Relaxed structures: Fm-3m TiN(100) on I-42d MgSiAs2(001)

4 cells of TiN(100) on 1 of MgSiAs2(001), with [01-1] along [100]; the film is strained by −1.4% and −1.4% in the plane and +0.7% along its normal. The learned potential PET-MAD placed the film on the substrate, for up to three pairs of terminations. DFT then relaxed up to 6 Å on each side of the interface, with the rest of the substrate held and the rest of the film rigid, and the same atoms of each slab alone.

The interface (18 As, 9 Mg, 24 N, 9 Si and 24 Ti atoms), relaxed in r2SCAN+rVV10:
84
Lattice="5.9008 0 0 0 5.9008 0 0 0 50.4" pbc="T T F"
As 1.147 3.676 7.146
Mg 0.344 5.646 8.566
Si 2.47 3.303 8.844
As 4.202 4.504 9.908
As 1.698 1.444 10.004
Mg 5.837 2.935 11.258
Si 2.97 0.004 11.375
As 1.448 4.613 12.632
As 4.425 1.275 12.69
Si 0 0 13.992
Mg 2.95 2.95 13.992
As 1.262 1.475 15.325
As 4.638 4.426 15.325
Mg 2.95 0 16.659
Si 0 2.95 16.659
As 4.426 1.688 17.993
As 1.475 4.213 17.993
Mg 0 0 19.326
Si 2.95 2.95 19.326
As 1.688 1.475 20.66
As 4.213 4.426 20.66
Si 2.95 0 21.994
Mg 0 2.95 21.994
As 4.426 1.262 23.328
As 1.475 4.638 23.328
Si 0 0 24.661
Mg 2.95 2.95 24.661
As 4.587 4.445 25.939
As 1.292 1.453 26.032
Si 5.851 2.976 27.232
Mg 3.072 5.9 27.46
As 1.387 4.221 28.562
As 4.609 1.697 28.788
Si 2.815 2.868 29.913
Mg 0.762 0.432 30.112
As 3.655 5.041 30.358
N 0.758 0.626 32.389
Ti 2.252 2.124 32.588
N 0.76 3.59 32.593
Ti 5.169 5.042 32.625
Ti 2.268 5.056 32.598
N 3.722 0.686 32.708
Ti 5.183 2.12 32.71
N 3.737 3.544 32.718
Ti 0.779 0.625 34.735
Ti 3.706 0.641 34.743
N 2.24 2.112 34.709
N 5.201 2.111 34.708
Ti 3.714 3.593 34.743
N 2.244 5.066 34.699
N 5.197 5.065 34.703
Ti 0.781 3.595 34.752
Ti 2.233 2.113 36.827
Ti 5.206 2.112 36.82
Ti 2.241 5.066 36.83
Ti 5.2 5.068 36.828
N 0.769 0.639 36.869
N 3.72 0.639 36.88
N 0.77 3.591 36.876
N 3.718 3.589 36.883
Ti 0.769 0.638 39
Ti 3.719 0.638 39
N 2.245 2.112 38.967
N 5.196 2.112 38.967
Ti 0.769 3.589 39
Ti 3.719 3.589 39
N 2.245 5.063 38.967
N 5.196 5.063 38.967
N 0.769 0.636 41.108
N 3.719 0.636 41.108
Ti 2.242 2.111 41.086
Ti 5.192 2.111 41.086
N 0.769 3.587 41.108
N 3.719 3.587 41.108
Ti 2.242 5.062 41.086
Ti 5.192 5.062 41.086
Ti 0.769 0.636 43.103
Ti 3.719 0.636 43.103
Ti 0.769 3.586 43.103
Ti 3.719 3.586 43.103
N 2.245 2.113 43.302
N 5.195 2.113 43.302
N 2.245 5.063 43.302
N 5.195 5.063 43.302

The slab of I-42d MgSiAs2(001) alone (18 As, 9 Mg and 9 Si atoms), relaxed in r2SCAN+rVV10:
36
Lattice="5.9008 0 0 0 5.9008 0 0 0 38.4" pbc="T T F"
As 1.147 3.676 7.021
Mg 0.344 5.646 8.44
Si 2.47 3.303 8.718
As 4.202 4.504 9.782
As 1.698 1.444 9.879
Mg 5.837 2.935 11.133
Si 2.97 0.004 11.249
As 1.448 4.613 12.507
As 4.425 1.275 12.565
Si 0 0 13.866
Mg 2.95 2.95 13.866
As 1.262 1.475 15.2
As 4.638 4.426 15.2
Mg 2.95 0 16.533
Si 0 2.95 16.533
As 4.426 1.688 17.867
As 1.475 4.213 17.867
Mg 0 0 19.201
Si 2.95 2.95 19.201
As 1.688 1.475 20.535
As 4.213 4.426 20.535
Si 2.95 0 21.868
Mg 0 2.95 21.868
As 4.426 1.262 23.202
As 1.475 4.638 23.202
Si 0 0 24.536
Mg 2.95 2.95 24.536
As 1.282 1.467 25.846
As 4.607 4.451 25.895
Si 5.897 2.92 27.149
Mg 2.956 0.072 27.301
As 1.424 4.211 28.5
As 4.521 1.713 28.652
Si 3.277 3.449 29.675
Mg 5.696 5.563 30.026
As 3.606 4.854 31.312

The strained slab of Fm-3m TiN(100) alone (24 N and 24 Ti atoms), relaxed in r2SCAN+rVV10:
48
Lattice="5.9008 0 0 0 5.9008 0 0 0 24" pbc="T T F"
N 0.77 0.644 6.638
N 3.72 0.644 6.638
N 0.77 3.595 6.638
N 3.72 3.595 6.638
Ti 2.245 2.119 6.821
Ti 5.195 2.119 6.821
Ti 2.245 5.07 6.821
Ti 5.195 5.07 6.821
Ti 0.77 0.644 8.844
Ti 3.72 0.644 8.844
N 2.245 2.119 8.803
N 5.195 2.119 8.804
Ti 0.77 3.595 8.844
Ti 3.72 3.595 8.844
N 2.245 5.07 8.804
N 5.195 5.07 8.804
Ti 2.245 2.119 10.9
Ti 5.196 2.119 10.9
Ti 2.245 5.07 10.9
Ti 5.196 5.07 10.9
N 0.77 0.644 10.967
N 3.721 0.644 10.966
N 0.77 3.595 10.967
N 3.72 3.595 10.967
N 2.246 2.119 13.049
N 5.196 2.119 13.049
N 2.246 5.069 13.049
N 5.196 5.069 13.049
Ti 0.769 0.645 13.082
Ti 3.72 0.645 13.082
Ti 0.769 3.595 13.082
Ti 3.72 3.595 13.082
N 0.769 0.643 15.19
N 3.72 0.643 15.19
Ti 2.243 2.118 15.168
Ti 5.193 2.118 15.168
N 0.769 3.593 15.19
N 3.72 3.593 15.19
Ti 2.243 5.069 15.168
Ti 5.193 5.069 15.168
Ti 0.77 0.642 17.185
Ti 3.72 0.642 17.185
Ti 0.77 3.593 17.185
Ti 3.72 3.593 17.185
N 2.245 2.119 17.384
N 5.196 2.119 17.384
N 2.245 5.07 17.384
N 5.196 5.07 17.384
